Relaxed structures: P-4m2 HgCdTe2(001) [zincblende (100)] on P41212 TeO2(101)

4 cells of HgCdTe2(001) on 2 of TeO2(101), with [010] along [10-1]; the film is strained by +3.6% and −2.6% in the plane and −0.7% along its normal. The learned potential PET-MAD placed the film on the substrate, for up to three pairs of terminations. DFT then relaxed up to 6 Å on each side of the interface, with the rest of the substrate held and the rest of the film rigid, and the same atoms of each slab alone.

The interface (16 Cd, 16 Hg, 80 O and 72 Te atoms), relaxed in r2SCAN+rVV10:
184
Lattice="0 8.9761 0 -9.5518 0 0 0 0 57.6" pbc="T T F"
O -5.684 0.232 6.527
O -0.908 0.232 6.527
Te -4.819 7.467 6.629
Te -0.043 7.467 6.629
O -8.831 5.413 6.77
O -4.055 5.413 6.77
O -5.524 2.971 7.028
O -0.748 2.971 7.028
Te -6.876 1.696 7.358
Te -2.1 1.696 7.358
O -6.179 6.709 7.707
O -1.404 6.709 7.707
O -8.517 8.15 8.116
O -3.741 8.15 8.116
Te -9.382 4.393 8.252
Te -4.606 4.393 8.252
O -7.988 3.124 8.508
O -3.212 3.124 8.508
O -6.44 1.051 9.095
O -1.664 1.051 9.095
O -7.931 5.573 9.399
O -3.155 5.573 9.399
Te -7.28 7.318 9.39
Te -2.504 7.318 9.39
Te -4.866 1.395 10.539
Te -0.091 1.395 10.539
O -8.893 7.744 10.7
O -4.117 7.744 10.7
O -5.422 3.183 10.751
O -0.646 3.183 10.751
O -5.924 5.796 11.258
O -1.148 5.796 11.258
Te -7.055 4.29 11.56
Te -2.279 4.29 11.56
O -6.008 0.507 11.763
O -1.233 0.507 11.763
O -8.396 1.86 12.183
O -3.62 1.86 12.183
Te -9.443 7.053 12.386
Te -4.667 7.053 12.386
O -8.319 5.567 12.674
O -3.543 5.567 12.674
O -7.82 8.14 13.197
O -3.044 8.14 13.197
O -6.507 3.693 13.262
O -1.731 3.693 13.262
Te -7.273 0.957 13.397
Te -2.497 0.957 13.397
Te -4.885 3.952 14.593
Te -0.109 3.952 14.593
O -8.895 1.215 14.728
O -4.119 1.215 14.728
O -5.432 5.744 14.794
O -0.656 5.744 14.794
O -5.931 8.317 15.317
O -1.155 8.317 15.317
Te -7.055 6.831 15.604
Te -2.279 6.831 15.604
O -6.008 3.049 15.807
O -1.233 3.049 15.807
O -8.396 4.401 16.227
O -3.62 4.401 16.227
Te -9.443 0.618 16.43
Te -4.667 0.618 16.43
O -8.319 8.109 16.717
O -3.543 8.109 16.717
O -7.82 1.705 17.241
O -3.044 1.705 17.241
O -6.507 6.234 17.306
O -1.731 6.234 17.306
Te -7.273 3.498 17.441
Te -2.497 3.498 17.441
Te -4.885 6.493 18.637
Te -0.109 6.493 18.637
O -8.895 3.756 18.772
O -4.119 3.756 18.772
O -5.432 8.285 18.837
O -0.656 8.285 18.837
O -5.931 1.882 19.361
O -1.155 1.882 19.361
Te -7.055 0.396 19.648
Te -2.279 0.396 19.648
O -6.008 5.59 19.851
O -1.233 5.59 19.851
O -8.396 6.942 20.271
O -3.62 6.942 20.271
Te -9.446 3.17 20.492
Te -4.659 3.166 20.496
O -8.324 1.661 20.78
O -3.542 1.657 20.783
O -7.819 4.263 21.303
O -3.038 4.264 21.297
O -6.522 8.712 21.343
O -1.728 8.709 21.336
Te -7.261 6.049 21.488
Te -2.482 6.056 21.489
Te -0.096 0.15 22.614
Te -4.912 0.113 22.652
O -5.512 1.864 22.724
O -0.751 1.888 22.658
O -8.854 6.376 22.907
O -4.027 6.381 22.898
O -0.924 4.321 23.526
O -5.672 4.396 23.504
Te -2.274 2.993 23.784
Te -6.987 3.079 23.833
O -6.116 8.23 23.931
O -1.273 8.299 23.915
O -3.793 0.605 24.339
O -8.49 0.729 24.265
Te -9.369 5.705 24.6
Te -4.469 5.767 24.646
O -3.253 4.356 24.985
O -7.995 4.481 24.965
O -1.73 2.038 25.29
O -6.394 2.221 25.381
O -3.054 7.038 25.407
Te -7.249 8.869 25.401
Te -2.414 8.866 25.399
O -8.091 7.18 25.533
Hg -4.994 2.665 27.413
Te -4.718 0.066 28.107
Te -0.124 4.454 28.102
Te -4.914 5.252 28.101
Hg -9.531 7.11 28.056
Te -9.477 0.804 28.16
Cd -2.526 4.876 29.641
Cd -2.385 0.453 29.742
Cd -7.271 4.832 29.666
Cd -7.097 0.395 29.751
Te -7.162 2.643 31.427
Te -2.433 2.686 31.421
Te -7.201 7.09 31.392
Te -2.394 7.125 31.378
Hg -4.797 2.644 32.941
Hg -0.021 2.644 32.941
Hg -4.797 7.133 32.941
Hg -0.021 7.133 32.941
Te -4.797 0.4 34.664
Te -0.021 0.4 34.664
Te -4.797 4.888 34.664
Te -0.021 4.888 34.664
Cd -7.185 0.396 36.203
Cd -2.409 0.396 36.203
Cd -7.185 4.884 36.203
Cd -2.409 4.884 36.203
Te -7.186 2.641 37.902
Te -2.41 2.641 37.902
Te -7.186 7.128 37.902
Te -2.41 7.128 37.902
Hg -4.797 2.644 39.448
Hg -0.021 2.644 39.448
Hg -4.797 7.133 39.448
Hg -0.021 7.133 39.448
Te -4.797 0.4 41.172
Te -0.021 0.4 41.172
Te -4.797 4.888 41.172
Te -0.021 4.888 41.172
Cd -7.185 0.396 42.711
Cd -2.409 0.396 42.711
Cd -7.185 4.884 42.711
Cd -2.409 4.884 42.711
Te -7.186 2.641 44.41
Te -2.41 2.641 44.41
Te -7.186 7.128 44.41
Te -2.41 7.128 44.41
Hg -4.797 2.644 45.956
Hg -0.021 2.644 45.956
Hg -4.797 7.133 45.956
Hg -0.021 7.133 45.956
Te -4.795 0.393 47.682
Te -0.019 0.408 47.681
Te -4.795 4.896 47.681
Te -0.019 4.881 47.682
Cd -7.183 0.403 49.218
Cd -2.406 0.401 49.219
Cd -7.182 4.889 49.219
Cd -2.407 4.891 49.218
Te -6.933 2.645 50.985
Te -2.664 2.646 50.982
Te -7.44 7.134 50.982
Te -2.157 7.133 50.985
Hg -0.024 2.637 51.078
Hg -4.8 7.125 51.078

The strained slab of P-4m2 HgCdTe2(001) [zincblende (100)] alone (16 Cd, 16 Hg and 32 Te atoms), relaxed in r2SCAN+rVV10:
64
Lattice="0 8.9761 0 -9.5518 0 0 0 0 38.4" pbc="T T F"
Hg -4.804 2.649 7.641
Hg -0.024 7.137 7.639
Te -4.802 0.008 7.77
Te -0.026 0.802 7.771
Te -0.026 4.497 7.77
Te -4.803 5.29 7.772
Cd -7.189 0.402 9.377
Cd -2.414 0.403 9.377
Cd -7.191 4.891 9.378
Cd -2.413 4.891 9.377
Te -7.172 2.646 11.09
Te -2.436 2.647 11.089
Te -7.212 7.135 11.09
Te -2.396 7.135 11.09
Hg -4.804 2.65 12.628
Hg -0.028 2.65 12.628
Hg -4.804 7.138 12.628
Hg -0.028 7.138 12.628
Te -4.804 0.406 14.352
Te -0.028 0.406 14.352
Te -4.804 4.894 14.352
Te -0.028 4.894 14.352
Cd -7.192 0.402 15.89
Cd -2.417 0.402 15.89
Cd -7.192 4.89 15.89
Cd -2.417 4.89 15.89
Te -7.193 2.646 17.589
Te -2.417 2.646 17.589
Te -7.193 7.134 17.589
Te -2.417 7.134 17.589
Hg -4.804 2.65 19.136
Hg -0.028 2.65 19.136
Hg -4.804 7.138 19.136
Hg -0.028 7.138 19.136
Te -4.804 0.406 20.859
Te -0.028 0.406 20.859
Te -4.804 4.894 20.859
Te -0.028 4.894 20.859
Cd -7.192 0.402 22.398
Cd -2.417 0.402 22.398
Cd -7.192 4.89 22.398
Cd -2.417 4.89 22.398
Te -7.193 2.646 24.097
Te -2.417 2.646 24.097
Te -7.193 7.134 24.097
Te -2.417 7.134 24.097
Hg -4.804 2.65 25.643
Hg -0.028 2.65 25.643
Hg -4.804 7.138 25.643
Hg -0.028 7.138 25.643
Te -4.802 0.398 27.369
Te -0.026 0.414 27.369
Te -4.802 4.902 27.369
Te -0.026 4.886 27.369
Cd -7.19 0.408 28.905
Cd -2.413 0.406 28.907
Cd -7.189 4.894 28.907
Cd -2.414 4.896 28.905
Te -6.94 2.65 30.673
Te -2.672 2.651 30.669
Te -7.447 7.139 30.669
Te -2.164 7.138 30.673
Hg -0.031 2.643 30.766
Hg -4.807 7.131 30.766
